Relaxed surfaces of ZrNb2C3 (P-3m1)

Miller indices refer to the conventional cell with roughly a = 3.2 Å, c = 7.9 Å. A slab's termination, or an adsorbate's site, needn't be the most stable one. Unless it was free, the lattice is the bulk crystal's, which may come from another functional.

A (01-12) slab (12 C, 8 Nb and 4 Zr atoms), relaxed in r2SCAN:
24
Lattice="3.2228 0 0 0 9.6488 0 0 0 21.9123" pbc="T T F"
C 1.611 1.702 7.493
C 1.611 7.965 7.55
C 1.611 4.843 7.558
Zr 0 9.646 7.565
Nb 0 3.273 7.685
Nb 0 6.409 7.739
C 0 3.281 9.738
Zr 1.611 1.59 9.847
C 0 6.441 9.788
C 0 9.596 9.777
Nb 1.611 4.876 9.869
Nb 1.611 8.034 9.881
Nb 0 6.459 12.031
Nb 0 9.616 12.043
Zr 0 3.254 12.065
C 1.611 4.897 12.136
C 1.611 8.052 12.124
C 1.611 1.563 12.174
Nb 1.611 1.571 14.227
Nb 1.611 8.084 14.173
Zr 1.611 4.847 14.347
C 0 0.001 14.354
C 0 3.142 14.419
C 0 6.528 14.362

A (01-12) slab with O added as an adsorbate (24 C, 16 Nb, 1 O and 8 Zr atoms), relaxed in r2SCAN with the first 24 atoms held:
49
Lattice="6.4455 0 0 0 9.6488 0 0 0 21.9123" pbc="T T F"
C 1.611 1.702 6.243
C 4.834 1.702 6.243
C 1.611 4.843 6.308
C 4.834 4.843 6.308
C 1.611 7.965 6.3
C 4.834 7.965 6.3
Zr 0 9.646 6.315
Zr 3.223 9.646 6.315
Nb 0 3.273 6.435
Nb 3.223 3.273 6.435
Nb 0 6.409 6.489
Nb 3.223 6.409 6.489
C 0 3.281 8.488
C 3.223 3.281 8.488
C 0 6.441 8.538
C 3.223 6.441 8.538
C 0 9.596 8.527
C 3.223 9.596 8.527
Zr 1.611 1.59 8.597
Zr 4.834 1.59 8.597
Nb 1.611 4.876 8.619
Nb 4.834 4.876 8.619
Nb 1.611 8.034 8.631
Nb 4.834 8.034 8.631
Zr 3.223 3.271 10.823
Nb 0 6.447 10.775
Nb 3.223 6.457 10.773
Nb 0 9.619 10.784
Nb 3.223 9.617 10.782
C 1.608 1.563 10.92
C 4.837 1.563 10.92
Zr 0 3.274 10.86
C 1.615 4.898 10.889
C 4.831 4.898 10.889
C 1.61 8.056 10.86
C 4.835 8.056 10.86
Nb 1.605 8.075 12.907
Nb 4.84 8.076 12.907
Nb 1.653 1.511 12.962
Nb 4.792 1.511 12.962
Zr 1.605 4.867 13.149
Zr 4.84 4.867 13.149
C 3.223 6.501 13.114
C 0 6.569 13.054
C 0 9.627 13.083
C 3.223 9.633 13.121
C 3.223 3.117 13.179
C 0 3.102 13.257
O 0 3.96 14.375

A (01-12) slab with O added as an adsorbate (24 C, 16 Nb, 1 O and 8 Zr atoms), relaxed in r2SCAN with the first 24 atoms held:
49
Lattice="6.4455 0 0 0 9.6488 0 0 0 21.9123" pbc="T T F"
C 1.611 1.702 6.243
C 4.834 1.702 6.243
C 1.611 4.843 6.308
C 4.834 4.843 6.308
C 1.611 7.965 6.3
C 4.834 7.965 6.3
Zr 0 9.646 6.315
Zr 3.223 9.646 6.315
Nb 0 3.273 6.435
Nb 3.223 3.273 6.435
Nb 0 6.409 6.489
Nb 3.223 6.409 6.489
C 0 3.281 8.488
C 3.223 3.281 8.488
C 0 6.441 8.538
C 3.223 6.441 8.538
C 0 9.596 8.527
C 3.223 9.596 8.527
Zr 1.611 1.59 8.597
Zr 4.834 1.59 8.597
Nb 1.611 4.876 8.619
Nb 4.834 4.876 8.619
Nb 1.611 8.034 8.631
Nb 4.834 8.034 8.631
Zr 0.004 3.257 10.817
Zr 3.219 3.257 10.817
Nb 0.036 6.491 10.806
Nb 3.186 6.491 10.806
Nb 0.051 9.569 10.812
Nb 3.172 9.569 10.812
C 1.611 1.554 10.92
C 4.834 1.565 10.923
C 1.611 4.897 10.89
C 4.834 4.888 10.879
C 1.611 8.053 10.865
C 4.834 8.05 10.88
Nb 4.834 8.068 12.947
Nb 1.611 1.571 12.982
Nb 4.834 1.565 12.96
C 3.238 0.01 13.096
C 6.431 0.01 13.096
Zr 1.611 4.848 13.112
Zr 4.834 4.848 13.095
C 3.242 6.513 13.109
C 6.426 6.513 13.109
C 0.002 3.133 13.155
C 3.221 3.133 13.155
Nb 1.611 8.087 13.55
O 1.611 8.073 15.265

A (01-12) slab (24 C, 16 Nb and 8 Zr atoms), relaxed in HSE06+D4 with the first 24 atoms held:
48
Lattice="6.4455 0 0 0 9.6488 0 0 0 21.9123" pbc="T T F"
C 1.611 1.702 6.243
C 4.834 1.702 6.243
C 1.611 4.843 6.308
C 4.834 4.843 6.308
C 1.611 7.965 6.3
C 4.834 7.965 6.3
Zr 0 9.646 6.315
Zr 3.223 9.646 6.315
Nb 0 3.273 6.435
Nb 3.223 3.273 6.435
Nb 0 6.409 6.489
Nb 3.223 6.409 6.489
C 0 3.281 8.488
C 3.223 3.281 8.488
C 0 6.441 8.538
C 3.223 6.441 8.538
C 0 9.596 8.527
C 3.223 9.596 8.527
Zr 1.611 1.59 8.597
Zr 4.834 1.59 8.597
Nb 1.611 4.876 8.619
Nb 4.834 4.876 8.619
Nb 1.611 8.034 8.631
Nb 4.834 8.034 8.631
Zr 0 3.256 10.785
Zr 3.223 3.256 10.785
C 1.611 4.901 10.837
C 4.834 4.901 10.837
Nb 0 6.46 10.757
Nb 3.223 6.46 10.757
C 1.611 8.051 10.828
C 4.834 8.051 10.828
Nb 0 9.607 10.762
Nb 3.223 9.607 10.762
C 1.611 1.566 10.886
C 4.834 1.566 10.886
Nb 1.611 1.568 12.914
Nb 4.834 1.568 12.914
Nb 1.611 8.092 12.862
Nb 4.834 8.092 12.862
Zr 1.611 4.849 13.032
Zr 4.834 4.849 13.032
C 0 6.531 13.038
C 3.223 6.531 13.038
C 0 9.647 13.043
C 3.223 9.647 13.043
C 0 3.141 13.105
C 3.223 3.141 13.105

A (01-12) slab with O added as an adsorbate (24 C, 16 Nb, 1 O and 8 Zr atoms), relaxed in HSE06+D4 with the first 24 atoms held:
49
Lattice="6.4455 0 0 0 9.6488 0 0 0 21.9123" pbc="T T F"
C 1.611 1.702 6.243
C 4.834 1.702 6.243
C 1.611 4.843 6.308
C 4.834 4.843 6.308
C 1.611 7.965 6.3
C 4.834 7.965 6.3
Zr 0 9.646 6.315
Zr 3.223 9.646 6.315
Nb 0 3.273 6.435
Nb 3.223 3.273 6.435
Nb 0 6.409 6.489
Nb 3.223 6.409 6.489
C 0 3.281 8.488
C 3.223 3.281 8.488
C 0 6.441 8.538
C 3.223 6.441 8.538
C 0 9.596 8.527
C 3.223 9.596 8.527
Zr 1.611 1.59 8.597
Zr 4.834 1.59 8.597
Nb 1.611 4.876 8.619
Nb 4.834 4.876 8.619
Nb 1.611 8.034 8.631
Nb 4.834 8.034 8.631
Nb 0 6.434 10.74
Zr 0 3.259 10.842
Zr 3.223 3.275 10.792
C 1.612 4.902 10.844
C 4.833 4.902 10.844
Nb 3.223 6.468 10.753
C 1.609 8.055 10.819
C 4.837 8.055 10.819
Nb 0 9.611 10.755
Nb 3.223 9.628 10.76
C 1.61 1.562 10.878
C 4.836 1.562 10.878
Nb 1.606 8.083 12.848
Nb 4.839 8.084 12.848
Nb 1.663 1.507 12.906
Nb 4.782 1.507 12.906
C 3.223 6.504 13.04
C 0 6.58 12.997
C 0 9.634 13.023
C 3.223 3.112 13.124
Zr 1.603 4.874 13.082
Zr 4.843 4.874 13.082
C 3.223 9.635 13.072
C 0 3.118 13.171
O 0 3.97 14.283
